Relaxed structures from a DFT study of an adlayer of CHC on Si-terminated hexagonal MoSi2(10-11)

They can include metastable forms and reference structures, such as a clean host or a free molecule. Learned potentials proposed many of the starting structures, and made any amorphous part.

A slab (C20H10Mo18Si42), relaxed in rev-vdW-DF2 with the first 27 atoms held:
90
Lattice="10.3614 0 0 -1.1248 10.3002 0 0 0 25" pbc="T T F"
Si 4.466 0.665 6
Si 9.451 2.389 6.018
Si 7.545 4.098 6
Si 2.169 5.822 6.018
Si 0.262 7.532 6
Si 5.248 9.255 6.018
Si 1.502 1.751 6.596
Si 4.58 5.184 6.596
Si 7.659 8.617 6.596
Si 7.383 1.099 7.139
Mo 5.476 2.832 7.148
Si 0.1 4.532 7.139
Mo 8.555 6.265 7.148
Si 3.179 7.965 7.139
Mo 1.273 9.699 7.148
Mo 9.818 0.487 7.717
Mo 2.536 3.92 7.717
Mo 5.614 7.354 7.717
Si 3.408 1.566 8.296
Mo 8.417 3.292 8.287
Si 6.487 4.999 8.296
Mo 1.134 6.726 8.287
Si -0.796 8.433 8.296
Mo 4.213 10.159 8.287
Si 0.491 2.657 8.839
Si 3.57 6.09 8.839
Si 6.649 9.524 8.839
Si 6.339 2.066 9.333
Si 4.469 3.789 9.295
Si 7.547 7.231 9.317
Si 1.4 0.352 9.364
Si 9.446 5.537 9.379
Si 2.153 8.94 9.405
Si 8.707 1.509 10.149
Si 1.44 4.902 10.133
Si 4.471 8.372 10.163
Si 7.264 4.194 10.398
Si -0.025 7.669 10.529
Si 4.198 0.7 10.602
Mo 5.389 6 10.633
Mo 2.26 2.526 10.716
Mo 8.423 9.432 10.675
Mo 6.634 0.241 11.131
Mo 2.373 7.052 11.16
Mo 9.634 3.734 11.262
Mo 5.331 2.983 11.489
Mo 8.386 6.371 11.585
Si 6.517 8.038 11.64
Si 0.367 1.144 11.711
Si 3.476 4.564 11.666
Mo 1.113 9.821 11.654
Si 7.606 2.583 12.411
Si 0.476 5.928 12.356
C 5.583 1.091 12.524
C 8.101 4.508 12.742
Si 6.212 4.865 12.829
Si 4.23 6.862 12.853
C 10.032 2.218 13.045
C 1.668 8.122 12.97
Si 8.996 8.269 13.033
C 5.824 9.101 12.963
Si 7.253 10.254 12.973
Si 2.959 1.416 13.077
Si 1.161 3.34 13.065
C 2.921 5.6 13.062
C 9.311 4.998 13.161
C 4.788 1.768 13.427
C 0.408 8.54 13.502
C 8.744 1.722 13.698
C 1.62 5.156 13.672
C 4.657 8.537 13.723
Si 2.905 9.262 13.667
H 9.632 4.931 14.211
H 5.123 2.115 14.411
H 0.439 9.027 14.491
C 5.966 5.176 14.613
C 2.194 2.082 14.653
H 1.448 5.367 14.739
C 8.223 8.55 14.701
H 8.611 1.857 14.782
H 4.888 8.387 14.795
C 2.555 9.65 15.436
C 1.984 2.373 15.828
C 5.838 5.342 15.815
C 7.857 8.629 15.866
C 2.457 9.795 16.642
H 1.744 2.659 16.832
H 5.705 5.505 16.865
H 7.504 8.704 16.875
H 2.351 9.931 17.699

A slab (C26H13Mo18Si42), relaxed in rev-vdW-DF2 with the first 27 atoms held:
99
Lattice="10.3614 0 0 -1.1248 10.3002 0 0 0 25" pbc="T T F"
Si 4.466 0.665 6
Si 9.451 2.389 6.018
Si 7.545 4.098 6
Si 2.169 5.822 6.018
Si 0.262 7.532 6
Si 5.248 9.255 6.018
Si 1.502 1.751 6.596
Si 4.58 5.184 6.596
Si 7.659 8.617 6.596
Si 7.383 1.099 7.139
Mo 5.476 2.832 7.148
Si 0.1 4.532 7.139
Mo 8.555 6.265 7.148
Si 3.179 7.965 7.139
Mo 1.273 9.699 7.148
Mo 9.818 0.487 7.717
Mo 2.536 3.92 7.717
Mo 5.614 7.354 7.717
Si 3.408 1.566 8.296
Mo 8.417 3.292 8.287
Si 6.487 4.999 8.296
Mo 1.134 6.726 8.287
Si -0.796 8.433 8.296
Mo 4.213 10.159 8.287
Si 0.491 2.657 8.839
Si 3.57 6.09 8.839
Si 6.649 9.524 8.839
Si 1.352 0.377 9.325
Si 7.54 7.217 9.299
Si 6.389 2.115 9.393
Si 4.487 3.803 9.379
Si 9.444 5.48 9.367
Si 2.123 8.981 9.415
Si 8.788 1.419 10.052
Si 1.492 4.896 10.107
Si 4.497 8.394 10.182
Si 4.222 0.776 10.517
Mo 2.414 2.524 10.475
Mo 8.498 9.378 10.456
Si 7.392 4.34 10.607
Mo 5.421 6.053 10.599
Si 0.064 7.708 10.674
Mo 2.448 7.076 11.055
Mo 6.579 0.365 11.328
Mo 9.95 3.481 11.299
Mo 8.422 6.418 11.544
Mo 0.981 9.96 11.59
Si 3.427 4.624 11.668
Si 6.598 8.177 11.679
Mo 5.413 3.046 11.83
Si 10.148 0.856 12.104
C 1.436 1.841 12.202
Si 7.849 2.461 12.159
Si 0.292 5.703 12.233
Si 3.224 9.566 12.609
C 5.099 1.134 12.913
C 2.944 5.874 12.945
Si 4.513 6.822 12.96
C 5.871 9.143 13.08
C 6.43 1.552 13.209
C 1.674 6.4 13.192
C 7.672 5.876 13.284
C 0.282 9.086 13.464
C 1.955 2.235 13.573
Si 3.805 2.499 13.637
C 4.528 8.622 13.614
Si 6.374 4.605 13.727
C 9.318 0.882 13.818
C 8.87 6.461 13.794
C 1.439 9.625 13.804
Si 0.406 3.314 13.873
H 1.55 7.197 13.929
H 6.805 1.626 14.243
H 1.801 1.454 14.349
Si 9.188 8.238 14.337
Si 7.264 9.622 14.252
H 9.501 5.783 14.4
C 9.731 1.887 14.62
C 5.291 5.852 14.671
H 4.406 8.67 14.711
H 1.843 9.95 14.775
C 7.173 3.824 15.211
C 0.678 4.435 15.309
C 4.152 2.495 15.432
H 9.551 1.859 15.703
C 5.127 6.392 15.772
C 6.559 9.808 15.941
C -0.622 8.276 16.098
C 7.715 3.497 16.252
C 0.91 5.097 16.305
C 4.272 2.516 16.642
H 4.952 6.935 16.681
C 6.053 9.972 17.036
H 8.196 3.203 17.163
H 1.09 5.724 17.154
C -0.305 8.427 17.265
H 4.406 2.553 17.704
H 5.614 10.126 18.001
H -0.039 8.553 18.295

A slab (C26H13Mo18Si42), relaxed in rev-vdW-DF2 with the first 27 atoms held:
99
Lattice="10.3614 0 0 -1.1248 10.3002 0 0 0 25" pbc="T T F"
Si 4.466 0.665 6
Si 9.451 2.389 6.018
Si 7.545 4.098 6
Si 2.169 5.822 6.018
Si 0.262 7.532 6
Si 5.248 9.255 6.018
Si 1.502 1.751 6.596
Si 4.58 5.184 6.596
Si 7.659 8.617 6.596
Si 7.383 1.099 7.139
Mo 5.476 2.832 7.148
Si 0.1 4.532 7.139
Mo 8.555 6.265 7.148
Si 3.179 7.965 7.139
Mo 1.273 9.699 7.148
Mo 9.818 0.487 7.717
Mo 2.536 3.92 7.717
Mo 5.614 7.354 7.717
Si 3.408 1.566 8.296
Mo 8.417 3.292 8.287
Si 6.487 4.999 8.296
Mo 1.134 6.726 8.287
Si -0.796 8.433 8.296
Mo 4.213 10.159 8.287
Si 0.491 2.657 8.839
Si 3.57 6.09 8.839
Si 6.649 9.524 8.839
Si 1.353 0.377 9.325
Si 7.54 7.217 9.299
Si 6.389 2.115 9.393
Si 4.487 3.803 9.379
Si 9.444 5.48 9.367
Si 2.123 8.981 9.415
Si 8.787 1.419 10.052
Si 1.491 4.897 10.108
Si 4.497 8.394 10.183
Si 4.222 0.776 10.517
Mo 2.414 2.524 10.475
Mo 8.498 9.378 10.456
Si 7.392 4.34 10.608
Mo 5.421 6.053 10.599
Si 0.064 7.707 10.674
Mo 2.449 7.076 11.055
Mo 6.579 0.366 11.327
Mo 9.949 3.482 11.299
Mo 8.421 6.418 11.544
Mo 0.98 9.961 11.59
Si 3.426 4.624 11.668
Si 6.598 8.177 11.679
Mo 5.412 3.047 11.83
Si 10.148 0.858 12.103
C 1.438 1.841 12.202
Si 7.848 2.462 12.159
Si 0.29 5.703 12.234
Si 3.224 9.564 12.611
C 5.1 1.134 12.912
C 2.943 5.874 12.945
Si 4.511 6.823 12.958
C 5.872 9.144 13.08
C 6.43 1.553 13.208
C 1.673 6.4 13.192
C 7.664 5.886 13.284
C 0.285 9.086 13.464
C 1.955 2.236 13.574
Si 3.806 2.497 13.638
C 4.531 8.622 13.616
Si 6.369 4.612 13.726
C 9.318 0.884 13.816
C 8.865 6.464 13.794
C 1.443 9.624 13.804
Si 0.407 3.314 13.873
H 1.549 7.196 13.93
H 6.805 1.627 14.242
H 1.8 1.455 14.35
Si 9.189 8.241 14.337
Si 7.265 9.624 14.251
H 9.493 5.783 14.4
C 9.731 1.889 14.619
C 5.277 5.841 14.681
H 4.41 8.67 14.712
H 1.842 9.952 14.775
C 7.176 3.83 15.206
C 0.677 4.436 15.308
C 4.154 2.487 15.432
H 9.551 1.86 15.702
C 5.089 6.375 15.78
C 6.562 9.807 15.94
C -0.621 8.281 16.097
C 7.722 3.506 16.245
C 0.906 5.1 16.304
C 4.282 2.5 16.643
H 4.888 6.913 16.687
C 6.059 9.967 17.038
H 8.207 3.215 17.155
H 1.084 5.729 17.152
C -0.301 8.436 17.263
H 4.42 2.53 17.704
H 5.623 10.118 18.005
H -0.034 8.566 18.292

A slab (C26H13Mo18Si42), relaxed in rev-vdW-DF2 with the first 27 atoms held:
99
Lattice="10.3614 0 0 -1.1248 10.3002 0 0 0 25" pbc="T T F"
Si 4.466 0.665 6
Si 9.451 2.389 6.018
Si 7.545 4.098 6
Si 2.169 5.822 6.018
Si 0.262 7.532 6
Si 5.248 9.255 6.018
Si 1.502 1.751 6.596
Si 4.58 5.184 6.596
Si 7.659 8.617 6.596
Si 7.383 1.099 7.139
Mo 5.476 2.832 7.148
Si 0.1 4.532 7.139
Mo 8.555 6.265 7.148
Si 3.179 7.965 7.139
Mo 1.273 9.699 7.148
Mo 9.818 0.487 7.717
Mo 2.536 3.92 7.717
Mo 5.614 7.354 7.717
Si 3.408 1.566 8.296
Mo 8.417 3.292 8.287
Si 6.487 4.999 8.296
Mo 1.134 6.726 8.287
Si -0.796 8.433 8.296
Mo 4.213 10.159 8.287
Si 0.491 2.657 8.839
Si 3.57 6.09 8.839
Si 6.649 9.524 8.839
Si 1.394 0.376 9.312
Si 7.573 7.192 9.315
Si 6.371 2.082 9.364
Si 4.459 3.777 9.376
Si 9.46 5.496 9.367
Si 2.128 8.957 9.356
Si 8.785 1.459 10.072
Si 1.483 4.873 10.105
Si 4.451 8.351 10.124
Si 4.258 0.753 10.501
Mo 2.422 2.478 10.54
Si -0.019 7.573 10.472
Si 7.296 4.317 10.578
Mo 5.284 5.96 10.623
Mo 8.516 9.432 10.774
Mo 9.762 3.64 11.034
Mo 2.353 7.171 11.241
Mo 6.709 0.266 11.293
Si 6.455 8.01 11.496
Mo 1.131 9.877 11.55
Mo 8.341 6.413 11.585
Si 3.447 4.532 11.673
Si 0.359 1.322 11.803
Mo 5.391 2.851 11.862
Si 7.756 2.532 12.093
Si 0.342 5.624 12.273
C 2.247 1.41 12.42
Si 3.544 9.324 12.523
C 0.831 8.053 12.604
C 5.259 0.854 12.901
C 2.743 5.625 12.977
Si 4.31 6.619 12.987
C 5.989 8.848 13.05
C -0.082 2.615 13.092
Si 9.407 8.052 13.069
Si 7.451 9.909 13.066
C 6.534 1.398 13.176
C 9.014 3.177 13.215
C 2.021 8.427 13.178
C 7.342 5.582 13.329
C 4.75 8.391 13.697
C 2.43 1.846 13.824
C 1.527 5.194 13.768
C 7.795 6.702 13.796
Si 4.232 2.108 13.927
H 8.864 3.996 13.922
Si 6.102 4.313 13.867
H 6.976 1.492 14.179
Si 1.273 3.331 14.153
H 2.197 8.221 14.247
H 2.118 1.097 14.583
C 8.905 0.351 14.691
H 1.331 5.8 14.671
H 7.557 7.32 14.663
H 4.617 8.574 14.776
C 4.844 5.24 14.924
C -0.598 8.372 14.856
C 7.003 3.655 15.359
C 4.673 1.737 15.66
C 9.047 0.717 15.842
C 4.183 5.521 15.92
C 0.935 3.298 15.968
C -0.168 8.444 15.994
C 7.64 3.524 16.388
H 3.542 5.793 16.736
H 9.227 1.055 16.841
C 4.782 1.366 16.814
H 0.169 8.539 17.006
C 0.872 3.366 17.182
H 8.217 3.404 17.281
H 4.922 1.069 17.833
H 0.815 3.424 18.251

A slab (C26H13Mo18Si42), relaxed in rev-vdW-DF2 with the first 27 atoms held:
99
Lattice="10.3614 0 0 -1.1248 10.3002 0 0 0 25" pbc="T T F"
Si 4.466 0.665 6
Si 9.451 2.389 6.018
Si 7.545 4.098 6
Si 2.169 5.822 6.018
Si 0.262 7.532 6
Si 5.248 9.255 6.018
Si 1.502 1.751 6.596
Si 4.58 5.184 6.596
Si 7.659 8.617 6.596
Si 7.383 1.099 7.139
Mo 5.476 2.832 7.148
Si 0.1 4.532 7.139
Mo 8.555 6.265 7.148
Si 3.179 7.965 7.139
Mo 1.273 9.699 7.148
Mo 9.818 0.487 7.717
Mo 2.536 3.92 7.717
Mo 5.614 7.354 7.717
Si 3.408 1.566 8.296
Mo 8.417 3.292 8.287
Si 6.487 4.999 8.296
Mo 1.134 6.726 8.287
Si -0.796 8.433 8.296
Mo 4.213 10.159 8.287
Si 0.491 2.657 8.839
Si 3.57 6.09 8.839
Si 6.649 9.524 8.839
Si 1.39 0.35 9.292
Si 7.534 7.214 9.334
Si 6.35 2.137 9.412
Si 4.475 3.797 9.382
Si 9.421 5.5 9.374
Si 2.157 8.94 9.395
Si 8.66 1.435 10.046
Si 1.492 4.888 10.107
Si 4.482 8.382 10.186
Si 4.223 0.71 10.546
Mo 2.401 2.468 10.493
Si 0.058 7.605 10.491
Mo 8.542 9.369 10.501
Mo 5.403 6.039 10.62
Si 7.382 4.283 10.731
Mo 9.812 3.599 11.157
Mo 2.368 7.099 11.209
Mo 6.564 0.341 11.312
Si 0.272 1.271 11.505
Si 3.457 4.575 11.646
Mo 8.439 6.524 11.592
Mo 1.08 9.858 11.579
Si 6.552 8.177 11.733
Mo 5.429 3.029 11.851
Si 0.312 5.605 12.22
C 1.986 1.461 12.374
Si 8.031 2.213 12.377
C 8.502 8.601 12.388
C 5.01 1.106 12.872
C 2.981 5.782 12.942
Si 3.165 9.627 12.925
Si 4.544 6.757 13.006
C 5.827 9.167 13.109
C 6.335 1.476 13.169
C 0.918 8.282 13.151
C 1.694 6.143 13.354
C 7.992 5.666 13.564
C 4.527 8.578 13.636
C 2.068 2.158 13.657
Si 3.897 2.563 13.731
Si 0.477 3.297 13.737
Si -0.741 7.473 13.71
Si 6.508 4.479 13.79
C 8.715 9.075 13.781
C 1.57 9.322 13.799
H -0.925 9.902 13.821
C 8.821 1.307 13.864
H 6.676 1.507 14.219
H 1.594 6.607 14.336
Si 7.1 9.857 14.265
C 9.812 1.923 14.521
H 1.931 1.516 14.553
C 5.387 5.845 14.603
C 8.767 6.084 14.6
H 1.12 9.877 14.636
H 4.454 8.568 14.742
C 7.028 3.613 15.35
C 0.823 4.286 15.277
H -0.163 1.53 15.479
C 4.229 2.336 15.519
H 8.706 5.778 15.65
C 5.229 6.226 15.774
C 6.613 9.689 16.027
C 7.537 3.152 16.356
C 1.121 4.739 16.369
C 4.226 2.157 16.723
H 5.092 6.592 16.773
H 7.975 2.701 17.223
C 6.272 9.611 17.194
H 1.381 5.156 17.321
H 4.278 2.015 17.783
H 5.98 9.547 18.222

A slab (C30H15Mo18Si42), relaxed in rev-vdW-DF2 with the first 27 atoms held:
105
Lattice="10.3614 0 0 -1.1248 10.3002 0 0 0 25" pbc="T T F"
Si 4.466 0.665 6
Si 9.451 2.389 6.018
Si 7.545 4.098 6
Si 2.169 5.822 6.018
Si 0.262 7.532 6
Si 5.248 9.255 6.018
Si 1.502 1.751 6.596
Si 4.58 5.184 6.596
Si 7.659 8.617 6.596
Si 7.383 1.099 7.139
Mo 5.476 2.832 7.148
Si 0.1 4.532 7.139
Mo 8.555 6.265 7.148
Si 3.179 7.965 7.139
Mo 1.273 9.699 7.148
Mo 9.818 0.487 7.717
Mo 2.536 3.92 7.717
Mo 5.614 7.354 7.717
Si 3.408 1.566 8.296
Mo 8.417 3.292 8.287
Si 6.487 4.999 8.296
Mo 1.134 6.726 8.287
Si -0.796 8.433 8.296
Mo 4.213 10.159 8.287
Si 0.491 2.657 8.839
Si 3.57 6.09 8.839
Si 6.649 9.524 8.839
Si 1.391 0.37 9.326
Si 6.37 2.074 9.346
Si 4.47 3.803 9.326
Si 9.448 5.507 9.346
Si 7.549 7.237 9.326
Si 2.166 8.941 9.346
Si 8.752 1.466 10.17
Si 1.47 4.9 10.17
Si 4.549 8.333 10.17
Si 4.161 0.785 10.509
Si 7.24 4.219 10.509
Si -0.042 7.652 10.509
Mo 2.346 2.561 10.615
Mo 5.424 5.994 10.615
Mo 8.503 9.427 10.615
Mo 6.575 0.292 11.192
Mo 9.654 3.725 11.192
Mo 2.371 7.159 11.192
Mo 5.285 2.905 11.555
Mo 8.364 6.338 11.555
Mo 1.082 9.772 11.555
Si 0.48 1.289 11.789
Si 3.559 4.722 11.789
Si 6.638 8.156 11.789
Si 7.773 2.395 12.312
Si 0.491 5.828 12.312
Si 3.57 9.262 12.312
C 5.051 0.994 12.631
C 8.13 4.427 12.631
C 0.847 7.86 12.631
C 2.313 2.357 12.933
C 5.392 5.791 12.933
C 8.471 9.224 12.933
C 6.271 1.523 13.055
C 10.072 2.343 13.114
C 9.35 4.956 13.055
C 2.79 5.777 13.114
C 2.068 8.39 13.055
C 5.869 9.21 13.114
C 1.954 0.819 13.271
C 5.033 4.253 13.272
C 8.112 7.686 13.272
Si 3.653 1.431 13.681
Si 6.732 4.865 13.681
Si -0.551 8.298 13.682
C 8.819 1.824 13.755
C 1.536 5.257 13.756
C 4.615 8.69 13.756
Si 1.127 3.363 13.899
Si 4.206 6.796 13.899
Si 7.285 10.229 13.899
H 6.482 1.548 14.139
H 9.561 4.982 14.139
H 2.278 8.415 14.139
H 1.375 0.639 14.194
H 4.454 4.072 14.195
H 7.532 7.506 14.195
H 8.553 2.326 14.704
H 1.271 5.76 14.704
H 4.35 9.193 14.704
C 4.197 1.608 15.399
C 7.277 5.047 15.398
C -0.005 8.479 15.399
C 0.989 2.961 15.692
C 4.068 6.393 15.691
C 7.147 9.83 15.692
C 4.699 1.716 16.503
C 7.777 5.164 16.502
C 0.497 8.593 16.502
C 0.725 2.657 16.842
C 3.809 6.086 16.842
C 6.887 9.529 16.844
H 5.136 1.825 17.475
H 8.212 5.282 17.474
H 0.933 8.708 17.474
H 0.512 2.373 17.853
H 3.599 5.799 17.852
H 6.678 9.247 17.856

A slab (C30H15Mo18Si42), relaxed in rev-vdW-DF2 with the first 27 atoms held:
105
Lattice="10.3614 0 0 -1.1248 10.3002 0 0 0 25" pbc="T T F"
Si 4.466 0.665 6
Si 9.451 2.389 6.018
Si 7.545 4.098 6
Si 2.169 5.822 6.018
Si 0.262 7.532 6
Si 5.248 9.255 6.018
Si 1.502 1.751 6.596
Si 4.58 5.184 6.596
Si 7.659 8.617 6.596
Si 7.383 1.099 7.139
Mo 5.476 2.832 7.148
Si 0.1 4.532 7.139
Mo 8.555 6.265 7.148
Si 3.179 7.965 7.139
Mo 1.273 9.699 7.148
Mo 9.818 0.487 7.717
Mo 2.536 3.92 7.717
Mo 5.614 7.354 7.717
Si 3.408 1.566 8.296
Mo 8.417 3.292 8.287
Si 6.487 4.999 8.296
Mo 1.134 6.726 8.287
Si -0.796 8.433 8.296
Mo 4.213 10.159 8.287
Si 0.491 2.657 8.839
Si 3.57 6.09 8.839
Si 6.649 9.524 8.839
Si 1.399 0.374 9.324
Si 6.37 2.074 9.335
Si 4.485 3.786 9.312
Si 9.43 5.499 9.343
Si 7.545 7.23 9.33
Si 2.172 8.942 9.354
Si 1.433 4.903 10.137
Si 8.736 1.466 10.161
Si 4.532 8.345 10.217
Si 4.156 0.796 10.519
Si 7.273 4.227 10.515
Si -0.057 7.609 10.503
Mo 2.34 2.559 10.599
Mo 5.428 5.964 10.635
Mo 8.506 9.414 10.607
Mo 6.562 0.307 11.206
Mo 9.669 3.714 11.215
Mo 2.36 7.145 11.182
Mo 5.329 2.934 11.569
Si 3.451 4.743 11.586
Mo 8.374 6.317 11.568
Mo 1.077 9.788 11.589
Si 0.418 1.243 11.723
Si 6.631 8.136 11.764
Si 7.81 2.413 12.315
Si 0.514 5.807 12.331
Si 3.512 9.421 12.437
C 0.856 7.822 12.637
C 5.077 1.03 12.705
C 8.147 4.438 12.683
C 8.479 9.209 12.923
C 2.417 2.275 12.95
C 5.425 5.611 12.955
C 2.086 0.854 13.12
C 6.358 1.465 13.059
C -0.237 2.286 13.114
C 9.385 4.943 13.086
C 2.826 5.693 13.052
C 2.077 8.353 13.06
C 5.878 9.206 13.08
C 8.123 7.682 13.272
Si 4.089 2.333 13.642
C 5.137 4.071 13.649
C 8.857 1.806 13.748
C 1.59 5.182 13.734
Si -0.537 8.295 13.677
C 4.634 8.655 13.727
Si 6.793 4.823 13.837
Si 4.229 6.73 13.806
Si 1.173 3.288 13.879
Si 7.293 10.208 13.884
H 6.618 1.478 14.134
H 2.291 8.35 14.143
H 1.987 0.49 14.166
H 9.621 4.957 14.164
H 7.542 7.516 14.195
H 4.523 4.288 14.551
H 8.615 2.297 14.71
H 1.371 5.674 14.7
H 4.455 9.054 14.744
C 4.329 1.834 15.384
C 0.018 8.511 15.387
C 7.459 5.273 15.465
C 4.05 6.369 15.614
C 1.021 2.93 15.68
C 7.153 9.801 15.676
C 4.593 1.433 16.502
C 7.986 5.556 16.525
C 0.497 8.643 16.498
C 0.735 2.674 16.836
C 3.797 6.054 16.765
C 6.889 9.497 16.827
H 4.822 1.087 17.49
H 8.451 5.825 17.452
H 0.913 8.775 17.477
H 3.592 5.761 17.775
H 6.68 9.215 17.839
H 0.496 2.434 17.852

A slab (Mo18Si42), relaxed in rev-vdW-DF2 with the first 27 atoms held:
60
Lattice="10.3614 0 0 -1.1248 10.3002 0 0 0 25" pbc="T T F"
Si 4.466 0.665 6
Si 9.451 2.389 6.018
Si 7.545 4.098 6
Si 2.169 5.822 6.018
Si 0.262 7.532 6
Si 5.248 9.255 6.018
Si 1.502 1.751 6.596
Si 4.58 5.184 6.596
Si 7.659 8.617 6.596
Si 7.383 1.099 7.139
Mo 5.476 2.832 7.148
Si 0.1 4.532 7.139
Mo 8.555 6.265 7.148
Si 3.179 7.965 7.139
Mo 1.273 9.699 7.148
Mo 9.818 0.487 7.717
Mo 2.536 3.92 7.717
Mo 5.614 7.354 7.717
Si 3.408 1.566 8.296
Mo 8.417 3.292 8.287
Si 6.487 4.999 8.296
Mo 1.134 6.726 8.287
Si -0.796 8.433 8.296
Mo 4.213 10.159 8.287
Si 0.491 2.657 8.839
Si 3.57 6.09 8.839
Si 6.649 9.524 8.839
Si 1.391 0.373 9.373
Si 6.364 2.105 9.431
Si 4.47 3.806 9.373
Si 9.443 5.538 9.43
Si 7.549 7.24 9.373
Si 2.16 8.971 9.431
Si 8.768 1.481 10.085
Si 1.486 4.915 10.085
Si 4.564 8.348 10.085
Mo 2.342 2.558 10.477
Mo 5.421 5.992 10.477
Mo 8.5 9.425 10.477
Si 4.274 0.841 10.59
Si 7.353 4.274 10.59
Si 0.071 7.708 10.59
Mo 6.703 0.192 11.18
Mo 9.782 3.626 11.181
Mo 2.5 7.058 11.181
Mo 5.259 3.055 11.614
Mo 8.338 6.488 11.614
Mo 1.055 9.921 11.614
Si 0.317 1.281 11.831
Si 3.396 4.714 11.832
Si 6.475 8.148 11.83
Si 7.659 2.407 12.232
Si 0.377 5.841 12.232
Si 3.455 9.275 12.233
Si 8.777 0.02 12.827
Si 3.226 1.739 12.825
Si 1.493 3.454 12.826
Si 6.306 5.172 12.825
Si 4.573 6.886 12.827
Si 9.384 8.605 12.825
